Relaxed point defects in Sn2Nb2O7 (C2/c)

Each is one defect in a periodic cell, named by the atoms that it adds and removes. Nearby atoms may have rearranged, and its site needn't be the most stable one. Unless it was free, the lattice is the bulk crystal's, which may come from another functional.

N in place of one O atom (NNb16O55Sn16, charge +1), loosely relaxed in r2SCAN+rVV10:
88
Lattice="2.1768 0 -10.9601 1.0884 -9.9619 -5.4801 -11.9305 -2.4905 0.2" pbc="T T T"
Nb -7.117 -11.222 -15.004
O -8.903 -11.958 -14.869
Nb 1.242 -8.765 -14.942
O -5.242 -10.425 -14.424
O 0.284 -10.266 -14.18
O -7.762 -9.682 -13.781
O 1.316 -7.753 -13.389
O -6.719 -7.136 -13.002
O -1.232 -6.955 -12.787
Sn -4.867 -11.126 -12.481
Sn -4.92 -6.176 -12.459
Nb -7.678 -8.678 -12.263
Nb 0.695 -6.254 -12.24
O -9.482 -7.951 -12.079
Sn -2.156 -3.698 -12.132
Sn -2.202 -8.604 -11.99
O -5.797 -9.443 -11.665
O -5.804 -4.469 -11.669
O -0.423 -9.663 -11.44
O -0.318 -4.659 -11.429
O -8.302 -10.232 -11.053
O -8.317 -5.257 -11.046
O 0.705 -7.204 -10.68
O 0.682 -2.172 -10.587
O -7.258 -2.802 -10.27
O -7.301 -7.802 -10.243
O -1.857 -3.001 -10.198
O -1.795 -7.956 -10.032
O 1.871 -9.46 -9.662
Sn -5.481 -8.752 -9.701
Sn -5.462 -3.768 -9.713
Nb 0 -3.862 -9.63
Nb -8.247 -11.241 -9.533
Nb -8.23 -6.242 -9.519
O 1.819 -4.352 -9.462
Nb 0.09 -8.728 -9.434
Sn -2.606 -1.296 -9.284
Sn -2.723 -6.292 -9.203
O -6.362 -5.489 -8.95
O -6.353 -10.468 -8.936
O -0.843 -10.272 -8.683
O -0.886 -5.338 -8.717
O -8.866 -9.689 -8.319
O -8.815 -4.687 -8.314
O 0.212 -7.75 -7.91
O -0.528 -2.808 -7.9
O -7.821 -7.144 -7.53
N -1.866 -2.37 -7.531
O -7.756 -2.148 -7.527
O -2.311 -6.985 -7.267
Sn -6.022 -11.174 -6.986
Sn -6.001 -6.203 -6.993
Nb -8.78 -8.686 -6.792
O 1.361 -5.463 -6.846
Nb -8.719 -3.691 -6.789
Nb -0.407 -6.215 -6.692
O -10.527 -3.008 -6.729
Nb -0.393 -1.114 -6.617
Sn -3.213 -8.68 -6.473
Sn -3.153 -3.802 -6.487
O -6.885 -9.453 -6.21
O -6.859 -4.484 -6.192
O -1.394 -9.635 -5.953
O -1.378 -4.72 -5.891
O -9.385 -10.221 -5.568
O -9.384 -5.238 -5.581
O -0.297 -7.223 -5.181
O -0.279 -2.196 -5.152
O -8.345 -7.781 -4.794
O -8.352 -2.811 -4.786
O -2.796 -2.941 -4.594
O -2.824 -7.955 -4.543
Sn -6.53 -8.727 -4.269
Sn -6.532 -3.76 -4.244
Nb -9.306 -6.242 -4.056
O -11.097 -6.964 -3.888
Nb -0.943 -3.743 -3.947
Sn -3.727 -6.249 -3.788
Sn -3.726 -1.256 -3.797
O -7.423 -5.469 -3.454
O -1.933 -5.275 -3.191
O -9.929 -4.699 -2.828
O -0.896 -2.765 -2.4
O -8.926 -2.154 -2.054
O -3.401 -1.984 -1.849
O 0.264 -0.504 -1.354
Nb -9.866 -3.699 -1.304
Nb -1.518 -1.22 -1.204

N in place of one O atom (NNb16O55Sn16, charge +3), loosely relaxed in r2SCAN+rVV10:
88
Lattice="2.1768 0 -10.9601 1.0884 -9.9619 -5.4801 -11.9305 -2.4905 0.2" pbc="T T T"
O 2.955 -9.548 -15.037
Nb -7.192 -11.349 -14.918
Nb 1.195 -8.716 -14.896
O -5.284 -10.543 -14.437
O 0.219 -10.237 -14.15
O -7.802 -9.716 -13.826
O 1.306 -7.717 -13.378
O -6.71 -7.186 -13.064
O -1.215 -6.895 -12.756
Sn -4.914 -11.182 -12.469
Sn -4.963 -6.199 -12.453
Nb -7.699 -8.695 -12.317
Nb 0.692 -6.107 -12.262
O -9.461 -7.886 -12.166
Sn -2.089 -8.642 -12.028
Sn -2.06 -3.634 -11.99
O -5.822 -9.455 -11.708
O -6.145 -4.708 -11.565
O -0.269 -9.603 -11.474
O -0.19 -4.537 -11.473
O -8.327 -10.176 -11.066
N 1.479 -2.453 -10.943
O -9.251 -5.151 -10.819
O 0.771 -7.098 -10.682
O -7.264 -7.665 -10.339
O -7.406 -2.949 -10.26
O -1.465 -2.774 -10.15
O -1.757 -7.949 -10.073
Sn -5.428 -8.707 -9.795
Sn -5.528 -3.834 -9.732
Nb -8.204 -11.188 -9.557
Nb 0.188 -8.6 -9.569
O -9.993 -11.917 -9.394
Nb 0.138 -3.825 -9.42
O -9.982 -7.073 -9.283
Sn -2.619 -1.263 -9.269
Sn -2.703 -6.306 -9.245
Nb -8.19 -6.481 -9.125
O -6.341 -10.388 -8.96
O -0.822 -10.251 -8.818
O -6.318 -5.525 -8.835
O -0.872 -5.29 -8.698
O -8.83 -9.698 -8.279
O -8.795 -4.729 -8.295
O 0.18 -7.745 -7.953
O 0.28 -2.69 -8.007
O -7.819 -2.188 -7.525
O -7.786 -7.224 -7.424
O -2.318 -7.022 -7.297
O -2.266 -2.031 -7.343
Sn -5.908 -11.096 -7.023
Sn -5.894 -6.125 -6.863
O 1.354 -5.519 -6.822
Nb -0.447 -6.227 -6.705
Nb -8.786 -3.733 -6.736
Nb -0.421 -1.191 -6.732
Nb -8.85 -8.876 -6.643
Sn -3.189 -3.72 -6.573
O -10.545 -2.976 -6.635
Sn -3.248 -8.685 -6.462
O -6.898 -9.505 -6.151
O -6.858 -4.463 -6.137
O -1.4 -4.683 -5.98
O -1.418 -9.732 -5.91
O -9.438 -10.368 -5.56
O -9.387 -5.255 -5.558
O -0.348 -7.245 -5.191
O -0.359 -2.223 -5.22
O -8.392 -7.831 -4.77
O -8.346 -2.777 -4.804
O -2.888 -3.01 -4.625
O -2.86 -7.959 -4.538
Sn -6.578 -8.798 -4.198
Sn -6.56 -3.74 -4.189
O 0.805 -4.493 -4.126
Nb -9.331 -6.276 -4.03
Nb -0.97 -3.753 -4.026
Sn -3.797 -1.314 -3.893
Sn -3.762 -6.237 -3.758
O -7.484 -5.432 -3.42
O -1.937 -5.291 -3.241
O -10.018 -4.759 -2.762
O -0.951 -2.737 -2.498
O -8.833 -2.19 -2.089
O -3.414 -1.943 -1.909
Nb -1.565 -1.005 -1.562
Nb -9.857 -3.6 -1.366
O 0.244 -0.435 -1.411

N in place of one O atom (NNb16O55Sn16, charge +2, atomic moments summing to 0.7 μB), loosely relaxed in r2SCAN+rVV10:
88
Lattice="2.1768 0 -10.9601 1.0884 -9.9619 -5.4801 -11.9305 -2.4905 0.2" pbc="T T T"
O 2.97 -9.512 -15.052
Nb -7.177 -11.299 -14.95
Nb 1.199 -8.723 -14.915
O -5.275 -10.496 -14.44
O 0.22 -10.231 -14.14
O -7.803 -9.704 -13.82
O 1.301 -7.726 -13.396
O -6.718 -7.187 -13.068
O -1.227 -6.954 -12.765
Sn -4.905 -11.162 -12.477
Sn -4.975 -6.202 -12.45
O 2.447 -5.436 -12.356
Nb -7.714 -8.687 -12.308
Nb 0.665 -6.166 -12.223
Sn -2.096 -8.688 -12.008
Sn -2.09 -3.662 -11.976
O -5.822 -9.455 -11.699
O -6.152 -4.717 -11.55
O -0.262 -4.613 -11.46
O -0.296 -9.656 -11.439
O -8.319 -10.175 -11.049
N 1.515 -2.414 -10.926
O -9.144 -5.17 -10.809
O 0.747 -7.18 -10.688
O -7.243 -7.653 -10.354
O -7.358 -2.891 -10.263
O -1.434 -2.736 -10.184
O -1.76 -7.99 -10.052
Sn -5.428 -8.718 -9.783
Sn -5.504 -3.812 -9.75
Nb -8.21 -11.191 -9.541
Nb 0.161 -8.702 -9.502
Nb 0.172 -3.793 -9.457
O -9.989 -11.94 -9.385
O -9.974 -7.079 -9.302
Nb -8.204 -6.38 -9.261
Sn -2.657 -6.294 -9.272
Sn -2.609 -1.254 -9.271
O -6.345 -10.395 -8.941
O -6.325 -5.482 -8.847
O -0.798 -10.293 -8.725
O -0.844 -5.268 -8.717
O -8.838 -9.698 -8.276
O -8.808 -4.702 -8.26
O 0.196 -7.727 -7.959
O 0.287 -2.691 -8.013
O -7.823 -7.169 -7.503
O -7.811 -2.157 -7.528
O -2.263 -2.046 -7.357
O -2.308 -7.01 -7.322
Sn -5.945 -11.104 -7
Sn -5.959 -6.149 -6.885
O 1.354 -5.486 -6.831
Nb -8.832 -8.79 -6.689
Nb -0.443 -6.214 -6.723
Nb -8.778 -3.69 -6.732
Nb -0.411 -1.214 -6.727
Sn -3.208 -3.716 -6.569
O -10.554 -2.959 -6.624
Sn -3.231 -8.685 -6.491
O -6.889 -9.457 -6.173
O -6.868 -4.457 -6.137
O -1.419 -4.69 -5.998
O -1.447 -9.754 -5.897
O -9.416 -10.294 -5.558
O -9.398 -5.221 -5.545
O -0.355 -7.243 -5.215
O -0.346 -2.256 -5.23
O -8.37 -7.784 -4.793
O -8.331 -2.767 -4.784
O -2.864 -7.96 -4.561
O -2.878 -3.006 -4.626
Sn -6.572 -8.757 -4.213
Sn -6.544 -3.744 -4.188
O 0.809 -4.51 -4.137
Nb -9.347 -6.252 -4.031
Nb -0.985 -3.794 -4.022
Sn -3.731 -1.283 -3.869
Sn -3.775 -6.262 -3.759
O -7.487 -5.422 -3.411
O -1.957 -5.318 -3.241
O -10.026 -4.761 -2.756
O -0.939 -2.77 -2.519
O -8.868 -2.192 -2.064
O -3.416 -1.997 -1.909
Nb -1.567 -1.159 -1.385
O 0.228 -0.436 -1.422
Nb -9.902 -3.617 -1.337

N in place of one O atom (NNb36O125Sn36, charge -1), loosely relaxed in r2SCAN+rVV10:
198
Lattice="0 14.9428 0 13.0188 7.4714 -5.6801 -9.7537 7.4714 -10.7601" pbc="T T T"
O 2.992 15.437 -15.078
O 2.994 20.421 -15.077
O 2.993 25.401 -15.079
Nb 1.198 16.149 -14.945
Nb 1.199 21.133 -14.939
Nb 1.199 26.116 -14.944
O 0.226 14.614 -14.201
O 0.231 19.591 -14.202
O 0.231 24.576 -14.203
O 4.169 17.702 -13.993
O 4.171 22.682 -14.002
O 4.163 27.661 -13.997
O 1.267 12.18 -13.421
O 1.269 17.157 -13.423
O 1.268 22.142 -13.419
O 5.195 15.262 -13.214
O 5.207 20.249 -13.219
O 5.208 25.228 -13.221
O -1.239 12.943 -12.792
O -1.236 17.921 -12.794
O -1.233 22.913 -12.793
Sn -4.914 13.738 -12.484
Nb 4.228 13.721 -12.47
Sn -4.914 18.713 -12.48
Nb 4.237 18.714 -12.47
Sn -4.903 23.693 -12.484
Nb 4.238 23.689 -12.478
O 2.439 14.441 -12.34
O 2.444 19.423 -12.345
O 2.446 24.405 -12.347
Nb 0.645 13.724 -12.199
Nb 0.653 18.703 -12.203
Nb 0.651 23.694 -12.199
Sn -2.129 11.236 -11.988
Sn -2.129 16.222 -11.995
Sn -2.12 21.203 -12.006
O 6.116 12.943 -11.88
O 6.122 17.935 -11.88
O 6.128 22.912 -11.887
O -5.798 10.449 -11.68
O -5.804 15.44 -11.686
O -5.801 20.419 -11.683
O -0.309 10.294 -11.466
O -0.322 15.263 -11.456
O -0.315 20.236 -11.475
O 3.617 12.183 -11.253
O 3.618 17.164 -11.257
O 3.621 22.146 -11.266
O -8.303 14.671 -11.057
O -8.304 19.654 -11.053
O -8.301 9.689 -11.048
O 0.722 12.722 -10.68
O 0.722 17.695 -10.68
O 0.725 22.683 -10.681
O 4.658 14.618 -10.477
O 4.654 19.604 -10.479
O 4.657 24.579 -10.485
O -7.26 12.123 -10.275
O -7.266 17.109 -10.28
O -7.264 22.088 -10.274
O -1.777 11.968 -10.052
O -1.771 21.896 -10.063
O -1.783 16.938 -10.049
Sn 6.467 13.652 -9.931
Sn 6.459 18.653 -9.93
Sn 6.464 23.618 -9.933
Sn -5.446 11.151 -9.73
Nb 3.686 11.167 -9.731
Sn -5.457 16.149 -9.737
Nb 3.688 16.155 -9.735
Sn -5.454 21.129 -9.733
Nb 3.674 21.148 -9.732
O 1.898 10.457 -9.612
O 1.898 15.439 -9.597
O 1.897 20.407 -9.616
Nb -8.234 8.681 -9.525
Sn 9.262 11.177 -9.458
Nb -8.232 13.661 -9.535
Sn 9.269 16.134 -9.459
Nb 0.104 16.156 -9.455
Nb -8.234 18.645 -9.531
Nb 0.104 21.14 -9.458
Sn 9.258 21.135 -9.454
Nb 0.105 11.17 -9.449
Sn -2.702 8.662 -9.264
Sn -2.667 18.645 -9.252
Sn -2.672 13.659 -9.249
O 5.581 21.91 -9.151
O 5.574 11.947 -9.142
O 5.578 16.937 -9.147
O -6.345 9.454 -8.93
O -6.345 14.445 -8.945
O -6.347 19.426 -8.942
O -0.868 9.652 -8.755
O -0.866 14.621 -8.712
O -0.858 19.587 -8.713
O 3.068 12.727 -8.523
O 3.073 17.698 -8.516
O 3.061 22.675 -8.529
O 0.208 7.169 -7.934
O 0.179 12.189 -7.931
O 0.181 17.16 -7.936
O 4.083 10.289 -7.745
O 4.115 15.267 -7.739
O 4.106 20.245 -7.742
O 9.608 10.454 -7.507
O 9.6 15.447 -7.497
O 9.602 20.423 -7.505
N -2.374 7.992 -7.299
O -2.325 12.949 -7.302
O -2.324 17.92 -7.31
Sn 5.896 11.221 -7.194
Sn 5.924 16.226 -7.199
Sn 5.908 21.22 -7.19
Sn -6.016 8.744 -6.972
Nb 3.051 8.766 -7.004
Sn -6.002 13.735 -6.994
Nb 3.141 13.728 -6.999
Sn -5.994 18.72 -6.989
Nb 3.142 18.711 -6.997
O 1.308 9.434 -6.92
Nb 11.497 11.236 -6.924
O 1.354 14.45 -6.857
Nb 11.495 16.215 -6.919
O 1.352 19.423 -6.855
Nb 11.499 21.194 -6.925
Nb -0.609 8.679 -6.733
Sn 8.719 8.749 -6.721
Nb -0.436 13.723 -6.712
Sn 8.721 13.73 -6.718
Nb -0.445 18.716 -6.715
Sn 8.718 18.713 -6.721
Sn -3.246 6.27 -6.515
Sn -3.202 11.234 -6.504
Sn -3.218 16.222 -6.512
O 5.016 7.968 -6.415
O 5.029 12.944 -6.41
O 5.034 17.929 -6.408
O 10.528 7.79 -6.179
O 10.53 12.773 -6.175
O 10.529 17.757 -6.177
O -1.413 5.288 -5.961
O -1.376 10.343 -5.953
O -1.409 15.265 -5.974
O 2.512 7.198 -5.776
O 2.525 12.188 -5.778
O 2.532 17.163 -5.775
O 11.565 10.224 -5.401
O 11.564 15.212 -5.392
O 11.567 20.191 -5.399
O -0.405 7.738 -5.161
O -0.353 12.744 -5.175
O -0.364 17.694 -5.2
O 3.548 9.635 -5.012
O 3.574 14.618 -4.999
O 3.569 19.598 -5.002
O 9.061 9.459 -4.771
O 9.061 14.438 -4.767
O 9.061 19.422 -4.77
O -2.87 11.962 -4.554
O -2.869 16.938 -4.567
O -2.899 6.922 -4.519
Sn 5.364 8.674 -4.487
Sn 5.383 13.655 -4.465
Sn 5.38 18.644 -4.463
Nb 2.594 6.191 -4.258
Nb 2.6 11.175 -4.259
Nb 2.606 16.155 -4.254
O 0.809 5.468 -4.109
O 0.818 10.458 -4.104
O 0.814 15.44 -4.113
Nb -0.985 6.197 -3.974
Sn 8.17 6.183 -3.979
Nb -0.976 11.168 -3.988
Sn 8.174 11.164 -3.98
Sn 8.176 16.148 -3.982
Nb -0.979 16.156 -3.982
O 4.483 6.972 -3.669
O 4.492 11.951 -3.669
O 4.491 16.939 -3.67
O -1.943 4.637 -3.228
O -1.942 9.631 -3.233
O -1.95 14.621 -3.234
O 1.984 7.736 -3.034
O 1.993 12.723 -3.033
O 1.992 17.699 -3.031
O -0.903 2.214 -2.455
O -0.913 12.185 -2.46
O -0.917 7.187 -2.436
O 3.031 5.301 -2.255
O 3.03 10.284 -2.262
O 3.032 15.266 -2.257
Nb 2.067 3.763 -1.508
Nb 2.061 8.747 -1.516
Nb 2.063 13.73 -1.512
O 0.274 4.475 -1.371
O 0.27 9.46 -1.375
O 0.272 14.444 -1.375
